Relaxed structures from a DFT study of SiH3 adsorbed on Si-terminated Mo5Si3(110)

They can include metastable forms and reference structures, such as a clean host or a free molecule. Learned potentials proposed many of the starting structures, and made any amorphous part.

A slab (H3Mo30Si25), relaxed in rev-vdW-DF2 with the first 21 atoms held:
58
Lattice="10.0396 0 0 -0.743 10.012 0 0 0 22.5" pbc="T T F"
Si 9.141 0.834 6
Si 7.344 2.503 6
Si 5.547 4.172 6
Si 3.75 5.84 6
Si 1.953 7.509 6
Si 0.156 9.178 6
Mo 6.842 0.161 7.01
Mo 1.4 1.508 7.01
Mo 3.248 3.498 7.01
Mo 7.846 4.845 7.01
Mo -0.346 6.835 7.01
Mo 4.251 8.183 7.01
Si 4.121 0.834 7.129
Si 0.527 4.172 7.129
Si 6.973 7.509 7.129
Mo 8.93 2.409 8.058
Mo 5.758 2.597 8.058
Mo 5.335 5.746 8.058
Mo 2.164 5.935 8.058
Mo 1.741 9.083 8.058
Mo 8.61 9.272 8.058
Mo 5.002 0.013 9.421
Si 0.784 0.844 9.4
Si 7.469 0.834 9.379
Si 3.865 4.162 9.387
Si 7.22 4.17 9.379
Mo -0.358 4.989 9.421
Mo 7.853 6.688 9.427
Si 0.279 7.51 9.379
Si 3.624 7.509 9.379
Mo 6.089 8.326 9.427
Mo 3.233 1.656 9.453
Mo 1.413 3.346 9.453
Mo 8.962 2.404 10.737
Mo 5.735 2.586 10.728
Mo 5.335 5.746 10.717
Mo 2.155 5.91 10.728
Mo 1.734 9.115 10.737
Mo 8.605 9.268 10.716
Mo 6.816 0.143 11.725
Mo 7.849 4.844 11.733
Mo -0.362 6.807 11.724
Mo 4.25 8.186 11.733
Si 4.141 0.811 11.809
Si 0.502 4.189 11.809
Si 6.969 7.505 11.833
Mo 1.388 1.494 11.94
Mo 3.271 3.522 11.857
Si 7.342 2.495 12.733
Si 1.945 7.507 12.733
Si 9.081 0.791 12.773
Si 5.58 4.178 12.771
Si 3.753 5.874 12.771
Si 0.117 9.114 12.773
H 1.442 1.552 13.791
Si 2.531 2.725 14.088
H 3.426 1.919 14.984
H 1.662 3.557 14.985

A slab (H3Mo30Si25), relaxed in rev-vdW-DF2 with the first 21 atoms held:
58
Lattice="10.0396 0 0 -0.743 10.012 0 0 0 22.5" pbc="T T F"
Si 9.141 0.834 6
Si 7.344 2.503 6
Si 5.547 4.172 6
Si 3.75 5.84 6
Si 1.953 7.509 6
Si 0.156 9.178 6
Mo 6.842 0.161 7.01
Mo 1.4 1.508 7.01
Mo 3.248 3.498 7.01
Mo 7.846 4.845 7.01
Mo -0.346 6.835 7.01
Mo 4.251 8.183 7.01
Si 4.121 0.834 7.129
Si 0.527 4.172 7.129
Si 6.973 7.509 7.129
Mo 8.93 2.409 8.058
Mo 5.758 2.597 8.058
Mo 5.335 5.746 8.058
Mo 2.164 5.935 8.058
Mo 1.741 9.083 8.058
Mo 8.61 9.272 8.058
Si 0.769 0.842 9.37
Si 7.461 0.827 9.374
Mo 3.225 1.667 9.411
Mo 1.403 3.358 9.421
Si 3.866 4.177 9.369
Si 7.212 4.172 9.371
Mo -0.362 4.998 9.423
Mo 7.848 6.696 9.428
Si 0.278 7.517 9.371
Si 3.632 7.516 9.374
Mo 4.989 0.028 9.536
Mo 6.076 8.342 9.456
Mo 8.926 2.415 10.712
Mo 5.747 2.558 10.73
Mo 5.321 5.752 10.742
Mo 2.158 5.938 10.712
Mo 1.78 9.097 10.73
Mo 8.602 9.286 10.742
Mo 1.391 1.528 11.712
Mo 3.227 3.505 11.712
Mo 7.846 4.872 11.705
Mo -0.373 6.833 11.705
Si 0.521 4.178 11.827
Si 6.978 7.504 11.817
Mo 6.954 0.184 11.871
Si 4.01 0.938 11.894
Mo 4.237 8.069 11.871
Si 5.553 4.151 12.735
Si 0.177 9.173 12.735
Si 9.219 0.888 12.826
Si 7.384 2.582 12.773
Si 3.701 5.758 12.826
Si 1.878 7.464 12.773
Si 4.456 9.843 13.632
H 4.462 8.175 13.681
H 6.118 9.968 13.682
H 4.907 0.1 15.068
